Relaxed structures from a DFT study of these cases:
- an In vacancy with added 2 H near the interface of amorphous Al2O3 on amorphous In3GaZn2O8
- an In vacancy near the interface of amorphous Al2O3 on amorphous In3GaZn2O8

They can include metastable forms and reference structures, such as a clean host or a free molecule. Learned potentials proposed many of the starting structures, and made any amorphous part.

A periodic cell (Al52Ga10H2In29O158Zn20, charge -1), relaxed in r2SCAN:
271
Lattice="11 0 0 0 11 0 0 0 26.1985" pbc="T T T"
O 7.54 9.473 0.244
O 0.339 10.071 0.201
In 8.251 3.517 0.393
In 2.56 3.768 0.649
O 5.555 7.165 0.632
Zn 6.936 0.236 0.825
Zn 3.582 0.361 0.774
O 9.213 5.191 1.026
Ga 5.742 5.274 1.065
In 3.475 7.469 1.107
In 9.394 9.11 1.097
O 5.969 3.189 1.156
O 1.319 7.731 1.15
O 3.861 5.232 1.424
In 0.09 6.024 1.427
Zn 0.061 2.422 1.625
O 9.19 2.253 1.717
O 3.277 9.695 1.745
O 3.296 2.054 1.908
Zn 1.34 9.724 1.958
O 1.036 3.998 2.268
O 5.867 0.12 2.444
O 9.461 7.492 2.419
O 0.879 0.803 2.576
O 8.863 10.531 2.576
Zn 8.458 5.735 2.745
In 5.338 2.128 2.819
O 6.523 5.651 2.779
O 3.944 7.29 3.164
Zn 4.167 5.221 3.436
Ga 10.333 0.101 3.528
Ga 2.358 1.563 3.481
Zn 8.891 2.752 3.544
O 0.595 6.524 3.619
O 0.256 9.45 3.628
In 4.301 9.489 3.58
O 7.178 1.994 3.947
O 9.46 4.527 4.039
Ga 10.212 7.739 4.134
O 4.749 3.556 4.208
O 6.166 8.948 4.239
In 7.281 10.728 4.181
O 3.618 0.438 4.282
In 0.677 4.455 4.336
Zn 2.334 7.147 4.31
O 10.053 1.522 4.608
In 6.435 6.913 4.635
O 2.689 5.316 4.836
O 1.807 2.615 4.884
O 8.561 7.157 5.027
O 2.97 8.759 5.213
Zn 1.192 9.504 5.382
In 6.362 2.934 5.643
O 8.882 10.192 5.574
O 6.876 5.042 5.738
O 10.872 8.116 5.898
O 6.392 0.546 6.018
Zn 4.351 0.586 6.084
In 8.993 5.025 6.099
In 3.187 3.972 6.253
O 0.153 4.885 6.326
O 5.133 6.93 6.297
In 9.179 1.068 6.497
Zn 1.251 1.607 6.51
O 4.577 2.468 6.655
O 8.183 2.988 6.767
In 8.915 8.45 6.877
O 1.219 10.686 6.85
Zn 0.435 6.61 7.11
In 3.906 8.321 7.142
Zn 5.878 5.523 7.412
O 10.672 2.006 7.476
O 4.32 10.371 7.622
O 2.18 2.865 7.732
O 9.419 6.471 7.666
O 1.818 7.816 7.877
O 7.171 8.765 7.967
In 6.459 10.808 8.045
O 4.194 4.798 8.196
Ga 0.969 9.513 8.223
O 8.4 0.601 8.424
In 4.061 2.66 8.767
O 10.202 9.221 8.777
In 7.821 2.838 8.89
O 6.93 4.848 8.92
O 5.987 1.773 8.972
In 0.418 3.021 9.056
O 4.366 8.089 9.226
Zn 8.692 5.659 9.275
O 9.546 3.912 9.745
O 1.841 9.723 9.838
Zn 2.385 7.604 9.893
In 6.535 8.18 9.904
In 3.992 10.174 9.931
O 3.29 1.176 10.042
In 9.274 0.134 10.249
O 6.123 10.238 10.166
In 4.76 5.37 10.259
Ga 10.191 8.108 10.317
O 10.88 1.397 10.406
O 1.841 3.691 10.383
O 8.557 7.261 10.407
O 0.554 6.953 10.54
Zn 1.53 0.471 10.695
O 4.669 3.348 10.794
O 8.024 1.779 10.912
Zn 6.025 1.734 10.981
O 3.159 6.38 11.153
O 6.114 6.593 11.181
Ga 3.04 2.738 11.584
O 9.927 9.54 11.558
In 1.464 5.312 11.675
In 9.385 3.07 11.857
O 3.659 9.822 12.01
Zn 7.88 6.352 12.089
O 2.083 1.335 12.349
H 5.731 7.895 12.333
O 10.857 4.364 12.598
O 7.996 4.513 12.622
O 5.329 1.288 12.704
O 6.241 8.663 12.659
O 2.809 4.075 12.862
Zn 5.308 10.366 12.884
H 3.606 6.97 13.217
O 10.009 1.477 13.27
Ga 9.93 8.881 13.311
O 8.66 7.536 13.5
In 2.415 9.361 13.516
Ga 0.825 1.376 13.623
O 0.605 8.16 13.734
O 3.396 7.534 13.975
Ga 5.886 2.084 14.224
O 5.681 3.928 14.254
Al 0.054 4.225 14.328
Al 7.542 4.214 14.296
Zn 3.833 4.476 14.323
O 7.689 2.425 14.537
O 1.217 10.812 14.501
In 7.105 8.492 14.573
O 6.303 10.43 14.658
O 0.873 2.759 14.808
O 1.208 5.44 14.802
O 9.402 9.896 14.804
O 9.466 4.48 15.105
Al 0.769 7.092 15.146
In 9.139 1.071 15.197
O 7.276 5.678 15.39
O 3.098 9.393 15.612
O 3.987 5.777 15.842
O 5.212 1.575 15.927
O 10.172 7.244 15.933
Al 3.659 7.66 15.865
O 5.599 7.663 15.913
Al 8.948 5.945 16.016
Al 1.806 10.465 16.183
Al 6.11 0.059 16.269
O 2.935 3.509 16.288
Al 9.714 8.965 16.325
Al 5.713 5.824 16.364
O 1.957 7.109 16.42
Al 2.223 5.221 16.504
Al 1.202 2.587 16.579
O 8.031 8.468 16.624
O 7.799 0.373 16.771
O 2.046 1.066 16.837
O 10.334 1.984 16.752
Al 4.464 2.868 16.947
O 0.272 9.693 16.909
O 0.527 4.248 17.099
O 5.669 4.176 17.222
Al 9.734 3.548 17.396
O 5.474 9.85 17.384
Al 6.481 8.258 17.483
O 8.85 5.143 17.595
O 7.979 2.869 17.827
O 3.942 7.751 17.88
O 6.576 6.398 17.954
Al 7.203 4.442 18.115
O 2.58 10.211 18.209
Al 7.885 1.206 18.325
O 2.478 5.293 18.317
O 4.168 2.002 18.441
Al 4.09 9.404 18.366
Al 0.818 9.596 18.643
Al 2.515 1.081 18.684
O 1.393 2.531 18.735
Al 2.675 6.944 18.828
Al 1.074 4.365 19.004
O 6.441 0.601 19.173
O 10.143 3.459 19.203
O 1.303 7.987 19.16
O 6.782 8.55 19.242
O 10.12 9.082 19.245
O 9.291 0.856 19.356
O 0.008 5.737 19.45
O 0.767 0.185 19.534
Al 10.849 1.829 19.504
Al 7.171 6.815 19.676
O 7.437 4.745 19.872
Al 9.391 5.029 19.924
Al 10.634 7.428 19.89
Al 5.038 1.555 19.956
O 8.884 6.808 20.013
O 4.503 9.384 20.152
Al 6.35 10.006 20.292
Al 9.444 10.332 20.253
O 3.31 0.884 20.397
O 3.394 6.778 20.467
O 1.829 4.281 20.834
O 5.896 6.415 20.871
O 5.861 2.852 20.959
O 7.94 10.207 21.077
O 0.423 1.893 21.244
Al 6.091 4.659 21.307
Al 4.772 7.777 21.26
Al 0.93 0.182 21.434
O 5.53 0.387 21.392
O 2.055 9.822 21.55
Al 3.764 10.5 21.484
O 9.773 4.653 21.626
Al 2.9 5.5 21.565
O 0.089 7.448 21.614
O 10.388 10.398 21.723
Al 1.349 3.098 22.05
O 6.115 8.801 21.974
O 4.317 4.598 22.189
Al 6.452 1.705 22.293
Al 1.656 8.144 22.369
Al 0.054 5.762 22.502
O 3.58 8.23 22.57
O 8.122 2.276 22.679
O 1.838 6.286 22.74
Al 7.511 9.57 22.663
O 7.136 4.849 22.826
O 2.734 2.417 22.991
Al 8.763 4.06 22.953
O 0.602 4.037 23.299
O 3.942 10.905 23.301
O 0.98 0.412 23.429
Al 10.421 9.997 23.423
Al 4.1 3.426 23.507
O 8.941 8.902 23.474
O 6.995 0.081 23.581
O 5.546 2.404 23.685
O 9.812 5.899 23.787
Al 2.613 0.866 23.872
O 0.707 8.792 23.855
O 4.955 6.407 24.119
Al 6.513 5.751 24.241
Al 4.1 7.883 24.203
Al 8.479 1.466 24.251
Al 9.213 7.384 24.426
Al 5.372 10.788 24.358
O 9.793 0.313 24.56
O 9.299 3.36 24.582
O 7.513 7.111 24.838
O 5.343 9.081 24.813
Al 0.034 3.854 24.939
O 3.973 3.399 25.294
O 2.78 8.042 25.344
Al 0.494 0.61 25.355
O 2.316 0.639 25.553
Al 5.65 2.59 25.598
O 6.569 4.598 25.583
Al 0.983 8.406 25.624
O 7.427 1.78 25.659
O 5.153 0.761 25.83
O 0.404 2.333 25.849
O 10.221 7.78 25.812
Al 6.513 8.208 25.829
O 0.986 4.95 25.954

A periodic cell (Al52Ga10H2In29O158Zn20, charge -1), relaxed in r2SCAN:
271
Lattice="11 0 0 0 11 0 0 0 26.1985" pbc="T T T"
O 7.546 9.48 0.231
O 0.334 10.067 0.201
In 8.231 3.529 0.412
O 5.54 7.174 0.615
In 2.561 3.757 0.655
Zn 6.961 0.242 0.83
Zn 3.593 0.346 0.778
O 9.213 5.194 1.027
O 5.975 3.191 1.143
Ga 5.734 5.286 1.058
In 3.465 7.469 1.114
O 1.308 7.73 1.15
In 9.396 9.104 1.086
O 3.856 5.232 1.417
In 0.089 6.02 1.436
Zn 0.052 2.419 1.634
O 9.181 2.253 1.715
O 3.269 9.684 1.75
O 3.285 2.042 1.908
Zn 1.334 9.724 1.964
O 1.034 3.989 2.27
O 5.854 0.114 2.425
O 9.456 7.493 2.411
O 0.869 0.797 2.569
O 8.846 10.53 2.558
Zn 8.451 5.741 2.749
In 5.337 2.12 2.795
O 6.518 5.655 2.763
O 3.923 7.274 3.171
Zn 4.144 5.203 3.435
Ga 10.316 0.095 3.513
Ga 2.343 1.561 3.489
Zn 8.873 2.743 3.548
O 0.574 6.513 3.619
O 0.24 9.446 3.627
In 4.268 9.471 3.603
O 7.167 1.974 3.941
O 9.444 4.518 4.035
Ga 10.194 7.736 4.132
O 4.742 3.538 4.173
O 6.143 8.932 4.226
In 7.25 10.718 4.176
O 3.569 0.408 4.29
In 0.656 4.438 4.336
Zn 2.31 7.131 4.316
O 10.054 1.516 4.597
In 6.405 6.897 4.633
O 2.67 5.298 4.833
O 1.783 2.603 4.898
O 8.537 7.146 5.01
O 2.931 8.737 5.228
Zn 1.164 9.507 5.391
In 6.319 2.923 5.625
O 8.849 10.186 5.561
O 6.848 5.032 5.721
O 10.843 8.113 5.897
O 6.32 0.524 5.994
Zn 4.297 0.583 6.091
In 8.963 5.003 6.097
In 3.124 4 6.303
O 0.134 4.877 6.32
O 5.089 6.905 6.289
In 9.189 1.061 6.481
Zn 1.217 1.614 6.54
O 4.525 2.48 6.638
O 8.156 2.959 6.717
In 8.877 8.433 6.861
O 1.157 10.682 6.866
Zn 0.394 6.599 7.111
In 3.859 8.28 7.158
Zn 5.848 5.512 7.413
O 10.638 2.025 7.507
O 4.271 10.337 7.616
O 9.392 6.458 7.656
O 2.143 2.863 7.764
O 1.767 7.794 7.902
O 7.129 8.73 7.948
In 6.418 10.771 8.013
O 4.148 4.806 8.206
Ga 0.931 9.496 8.234
O 8.358 0.569 8.367
In 4.043 2.65 8.758
In 7.791 2.804 8.842
O 10.158 9.206 8.787
O 5.955 1.739 8.937
O 6.928 4.803 8.855
In 0.395 3.034 9.113
O 4.315 8.039 9.237
Zn 8.664 5.62 9.261
O 9.481 3.864 9.725
Zn 2.293 7.583 9.945
In 6.487 8.135 9.89
O 1.802 9.695 9.853
In 3.955 10.146 9.915
O 3.262 1.153 10.011
O 6.085 10.2 10.142
In 9.263 0.077 10.161
In 4.618 5.379 10.289
Ga 10.134 8.073 10.325
O 10.847 1.357 10.39
O 1.834 3.761 10.404
O 8.5 7.226 10.387
O 0.482 6.918 10.601
Zn 1.507 0.463 10.687
O 4.649 3.333 10.769
Zn 5.976 1.685 10.938
O 7.973 1.683 10.869
O 3.081 6.409 11.243
O 6.069 6.534 11.156
O 9.852 9.529 11.525
Ga 3.006 2.755 11.56
In 9.282 2.941 11.835
In 1.397 5.321 11.856
O 3.675 9.825 12.003
Zn 7.84 6.326 12.075
O 2.076 1.337 12.324
H 5.682 7.873 12.347
O 10.845 4.022 12.492
O 6.244 8.615 12.639
O 5.364 1.256 12.696
O 8.021 4.507 12.66
Zn 5.347 10.337 12.844
O 2.868 4.053 12.871
H 3.557 6.993 13.167
O 10.015 1.397 13.308
Ga 9.902 8.926 13.282
O 8.67 7.533 13.478
In 2.439 9.419 13.527
Ga 0.836 1.425 13.614
O 0.605 8.332 13.722
O 3.438 7.56 13.947
O 0.941 5.629 14.108
Ga 5.916 2.045 14.213
Al 10.979 4.196 14.221
O 5.703 3.889 14.285
Al 7.538 4.189 14.315
Zn 3.872 4.458 14.327
O 7.716 2.4 14.532
O 1.294 10.897 14.531
In 7.111 8.459 14.56
O 6.315 10.395 14.657
O 0.925 2.834 14.787
O 9.39 9.891 14.81
Al 0.743 7.084 14.975
In 9.171 1.05 15.215
O 9.491 4.433 15.195
O 7.301 5.672 15.389
O 3.059 9.338 15.648
Al 3.644 7.614 15.825
O 5.252 1.545 15.928
O 4.039 5.748 15.858
O 10.205 7.241 15.883
O 5.612 7.651 15.923
Al 8.966 5.972 16.017
O 1.935 6.896 16.232
Al 1.822 10.484 16.199
Al 6.143 0.03 16.268
O 3.004 3.502 16.304
Al 9.748 8.948 16.301
Al 5.755 5.823 16.377
Al 1.245 2.609 16.546
O 8.07 8.419 16.619
O 10.397 2.018 16.739
Al 2.37 5.178 16.663
O 7.827 0.359 16.779
O 2.078 1.089 16.849
Al 4.534 2.842 16.948
O 0.284 9.701 16.91
O 0.645 4.316 17.029
O 5.711 4.168 17.231
Al 9.77 3.597 17.31
O 5.491 9.826 17.383
Al 6.52 8.252 17.479
O 8.881 5.182 17.607
O 8.027 2.885 17.788
O 3.866 7.734 17.855
O 6.589 6.398 17.963
Al 7.243 4.445 18.118
O 2.595 10.227 18.21
Al 7.906 1.227 18.315
Al 4.088 9.386 18.342
O 4.2 2.007 18.446
O 2.542 5.298 18.425
Al 0.83 9.617 18.642
Al 2.538 1.101 18.686
O 1.431 2.566 18.738
Al 2.693 6.958 18.923
Al 1.084 4.375 19.039
O 10.199 3.501 19.14
O 1.313 8.001 19.146
O 6.463 0.615 19.158
O 6.804 8.552 19.237
O 9.309 0.889 19.349
O 10.137 9.105 19.254
O 0.033 5.768 19.435
O 0.782 0.212 19.519
Al 10.871 1.855 19.473
Al 7.187 6.819 19.685
O 7.465 4.745 19.872
Al 9.416 5.046 19.899
Al 10.643 7.45 19.892
Al 5.06 1.557 19.963
O 8.901 6.82 20.016
O 4.514 9.374 20.136
Al 9.454 10.362 20.248
Al 6.36 10.011 20.275
O 3.321 0.895 20.399
O 3.402 6.798 20.535
O 1.816 4.313 20.873
O 5.904 6.412 20.866
O 5.885 2.849 20.967
O 7.949 10.225 21.063
O 0.426 1.915 21.226
Al 6.11 4.655 21.311
Al 4.797 7.784 21.292
Al 0.939 0.205 21.423
O 5.543 0.383 21.376
O 2.054 9.832 21.533
Al 3.771 10.499 21.475
O 9.805 4.652 21.599
Al 2.91 5.505 21.618
O 0.116 7.454 21.61
O 10.396 10.422 21.716
O 6.139 8.802 21.968
Al 1.338 3.106 22.066
O 4.33 4.591 22.197
Al 6.481 1.692 22.305
Al 1.668 8.165 22.379
Al 0.068 5.771 22.495
O 3.591 8.275 22.582
O 8.143 2.304 22.686
Al 7.523 9.593 22.653
O 7.15 4.867 22.825
O 1.847 6.306 22.78
O 2.729 2.428 22.997
Al 8.794 4.115 22.959
O 0.593 4.048 23.315
O 3.951 10.924 23.288
O 0.986 0.429 23.416
Al 10.43 10.021 23.417
Al 4.109 3.416 23.509
O 8.951 8.921 23.463
O 6.986 0.096 23.556
O 5.555 2.401 23.684
O 9.772 5.902 23.741
Al 2.618 0.869 23.869
O 0.714 8.815 23.852
O 4.958 6.43 24.081
Al 6.511 5.768 24.233
Al 4.1 7.902 24.213
Al 8.53 1.535 24.265
Al 9.205 7.395 24.407
Al 5.377 10.802 24.352
O 9.807 0.336 24.561
O 9.312 3.371 24.595
O 7.508 7.129 24.829
O 5.34 9.097 24.815
Al 0.048 3.843 24.96
O 3.976 3.395 25.294
O 2.776 8.044 25.347
Al 0.506 0.605 25.364
O 2.325 0.617 25.547
Al 5.654 2.583 25.593
O 6.565 4.621 25.58
Al 0.979 8.407 25.622
O 7.437 1.79 25.652
O 5.158 0.766 25.828
O 10.222 7.774 25.789
Al 6.51 8.221 25.826
O 0.426 2.327 25.859
O 0.989 4.951 25.963

A periodic cell (Al52Ga10H2In29O158Zn20, charge -1), relaxed in r2SCAN:
271
Lattice="11 0 0 0 11 0 0 0 26.1985" pbc="T T T"
O 0.368 10.123 0.194
In 8.299 3.513 0.319
O 7.539 9.458 0.251
In 2.544 3.776 0.622
O 5.57 7.122 0.603
Zn 3.561 0.391 0.776
Zn 6.928 0.218 0.856
O 9.245 5.199 0.989
Ga 5.741 5.235 1.067
In 3.495 7.468 1.111
In 9.4 9.145 1.125
O 5.952 3.18 1.156
O 1.344 7.768 1.172
O 3.858 5.229 1.42
In 0.109 6.057 1.433
Zn 0.047 2.476 1.59
O 9.177 2.278 1.707
O 3.282 9.717 1.733
O 3.287 2.082 1.902
Zn 1.344 9.758 1.959
O 1.031 4.027 2.266
O 9.442 7.506 2.429
O 5.854 0.13 2.461
O 0.865 0.844 2.561
O 8.846 10.574 2.569
Zn 8.465 5.732 2.7
In 5.321 2.141 2.83
O 6.535 5.645 2.765
O 3.966 7.302 3.161
Zn 4.143 5.228 3.427
Ga 10.326 0.146 3.514
Ga 2.343 1.596 3.469
Zn 8.871 2.784 3.529
O 0.591 6.555 3.62
O 0.235 9.485 3.614
In 4.309 9.523 3.564
O 7.165 2.017 3.945
O 9.454 4.554 4.026
Ga 10.194 7.758 4.137
O 4.733 3.577 4.217
O 6.168 8.967 4.229
In 7.278 10.749 4.192
O 3.617 0.476 4.26
In 0.667 4.479 4.332
Zn 2.339 7.173 4.296
O 10.032 1.555 4.604
In 6.431 6.925 4.599
O 2.675 5.341 4.83
O 1.795 2.64 4.875
O 8.547 7.181 5.039
O 2.969 8.792 5.185
Zn 1.183 9.523 5.364
O 8.876 10.213 5.575
In 6.358 2.946 5.651
O 6.869 5.056 5.718
O 10.859 8.146 5.892
O 6.396 0.573 6.017
Zn 4.341 0.605 6.066
In 8.982 5.059 6.086
In 3.198 3.985 6.23
O 0.135 4.908 6.321
O 5.139 6.965 6.27
In 9.163 1.093 6.493
Zn 1.246 1.626 6.497
O 4.569 2.471 6.651
O 8.182 3.02 6.773
O 1.242 10.706 6.829
In 8.896 8.476 6.882
Zn 0.422 6.638 7.092
In 3.922 8.363 7.112
Zn 5.876 5.552 7.375
O 10.674 1.978 7.49
O 4.319 10.402 7.6
O 2.167 2.894 7.71
O 9.409 6.499 7.664
O 1.815 7.854 7.844
O 7.168 8.804 7.994
In 6.445 10.841 8.049
O 4.202 4.804 8.145
Ga 0.971 9.557 8.214
O 8.389 0.625 8.421
In 4.033 2.669 8.762
O 10.204 9.26 8.776
In 7.815 2.861 8.894
O 6.903 4.886 8.922
O 5.981 1.81 8.961
In 0.414 3.046 9.038
O 4.376 8.14 9.199
Zn 8.678 5.692 9.271
O 9.54 3.942 9.719
Zn 2.389 7.605 9.801
O 1.825 9.754 9.838
In 6.529 8.234 9.941
In 3.975 10.187 9.934
O 3.291 1.175 10.024
In 9.285 0.153 10.232
In 4.846 5.361 10.182
O 6.105 10.296 10.18
Ga 10.203 8.141 10.312
O 10.868 1.442 10.425
O 1.852 3.703 10.352
O 8.565 7.301 10.397
O 0.569 6.987 10.531
Zn 1.536 0.521 10.704
O 4.666 3.365 10.781
O 8.025 1.792 10.907
Zn 6.017 1.724 10.97
O 3.184 6.358 11
O 6.116 6.615 11.177
Ga 3.045 2.815 11.618
In 1.471 5.336 11.621
O 9.958 9.565 11.562
In 9.418 3.068 11.83
O 3.658 9.835 12.03
Zn 7.889 6.389 12.069
O 2.074 1.416 12.341
H 5.659 7.966 12.388
O 10.898 4.347 12.574
O 8.025 4.54 12.556
H 3.537 7.031 12.556
O 6.237 8.71 12.635
O 5.3 1.36 12.71
O 2.821 4.181 12.856
Zn 5.289 10.433 12.911
O 10.008 1.477 13.288
Ga 9.954 8.904 13.312
O 3.5 7.178 13.539
O 8.663 7.576 13.485
In 2.471 9.14 13.487
Ga 0.838 1.328 13.639
O 0.606 8.092 13.754
Zn 3.991 5.149 13.937
Ga 5.79 2.268 14.194
O 5.675 4.122 14.181
Al 7.576 4.281 14.237
Al 0.079 4.193 14.304
O 1.295 10.728 14.422
O 7.62 2.498 14.527
In 7.1 8.504 14.559
O 6.272 10.418 14.657
O 0.857 2.719 14.826
O 9.427 9.921 14.8
O 1.196 5.405 14.865
O 9.465 4.506 15.011
In 9.078 1.122 15.18
Al 0.739 7.052 15.188
O 7.303 5.728 15.371
O 3.113 9.273 15.543
O 5.172 1.622 15.872
O 3.985 5.818 15.873
O 5.591 7.669 15.935
Al 8.972 5.903 16.005
O 10.151 7.237 15.961
Al 3.681 7.653 16.096
Al 1.817 10.414 16.117
Al 6.064 0.096 16.237
Al 5.74 5.808 16.338
Al 9.713 8.974 16.31
O 2.868 3.481 16.404
O 1.958 7.104 16.429
Al 2.247 5.183 16.487
Al 1.194 2.568 16.598
O 8.025 8.531 16.616
O 7.746 0.408 16.752
O 2.01 1.009 16.816
O 10.291 1.961 16.77
Al 4.429 2.88 16.935
O 0.295 9.655 16.887
O 0.469 4.215 17.148
O 5.671 4.17 17.203
O 5.448 9.867 17.375
Al 9.723 3.506 17.469
Al 6.501 8.28 17.477
O 8.834 5.096 17.57
O 7.96 2.843 17.893
O 6.587 6.398 17.947
O 3.935 7.761 17.947
Al 7.196 4.423 18.119
O 2.594 10.175 18.194
Al 7.875 1.17 18.337
O 2.455 5.298 18.319
O 4.176 1.954 18.413
Al 4.117 9.422 18.427
Al 0.82 9.573 18.625
Al 2.508 1.044 18.659
O 1.381 2.492 18.735
Al 2.661 6.926 18.873
Al 1.066 4.345 19
O 6.446 0.554 19.209
O 1.295 7.97 19.175
O 6.782 8.55 19.241
O 10.119 9.059 19.241
O 10.123 3.43 19.273
O 9.289 0.816 19.362
O 0.775 0.152 19.534
Al 10.848 1.794 19.516
O 10.996 5.707 19.495
Al 7.171 6.806 19.666
Al 5.03 1.517 19.935
O 7.435 4.734 19.879
Al 10.633 7.41 19.909
Al 9.384 5.013 19.989
O 8.879 6.796 20.031
O 4.519 9.365 20.192
Al 6.365 9.979 20.333
Al 9.45 10.298 20.266
O 3.326 0.839 20.379
O 3.405 6.762 20.485
O 1.847 4.252 20.819
O 5.848 2.835 20.925
O 5.898 6.402 20.863
O 7.957 10.173 21.112
O 0.429 1.865 21.25
Al 6.077 4.649 21.292
Al 4.781 7.752 21.288
Al 0.935 0.157 21.435
O 5.531 0.363 21.427
Al 3.765 10.476 21.514
Al 2.909 5.469 21.562
O 0.103 7.428 21.63
O 2.061 9.805 21.563
O 9.724 4.672 21.712
O 10.401 10.367 21.732
Al 1.369 3.072 22.042
O 6.139 8.762 21.985
O 4.327 4.569 22.175
Al 6.402 1.715 22.255
Al 1.672 8.127 22.387
Al 0.099 5.752 22.536
O 3.599 8.237 22.584
O 8.096 2.154 22.682
O 1.883 6.281 22.737
Al 7.543 9.493 22.686
O 7.125 4.78 22.811
Al 8.691 3.887 22.907
O 2.759 2.384 22.962
O 0.656 4.038 23.276
O 3.935 10.882 23.333
O 0.977 0.399 23.443
Al 10.46 9.98 23.439
Al 4.104 3.407 23.504
O 8.987 8.861 23.488
O 7.016 10.979 23.648
O 5.548 2.375 23.677
Al 2.609 0.864 23.884
O 0.739 8.779 23.872
O 10.088 5.95 23.966
O 4.996 6.391 24.069
Al 8.339 1.233 24.233
Al 6.543 5.715 24.232
Al 4.117 7.849 24.211
Al 5.362 10.744 24.389
O 9.271 3.479 24.547
Al 9.285 7.373 24.483
O 9.782 0.282 24.562
O 7.563 7.068 24.827
O 5.359 9.038 24.822
Al 10.98 4.04 24.895
O 3.981 3.399 25.281
Al 0.468 0.688 25.357
O 2.802 8.031 25.352
O 2.296 0.746 25.569
Al 5.651 2.584 25.606
O 6.569 4.56 25.569
Al 1.007 8.436 25.648
O 7.423 1.752 25.657
O 5.148 0.748 25.835
O 0.34 2.429 25.808
Al 6.547 8.168 25.824
O 10.237 7.841 25.877
O 1.03 5.013 25.958
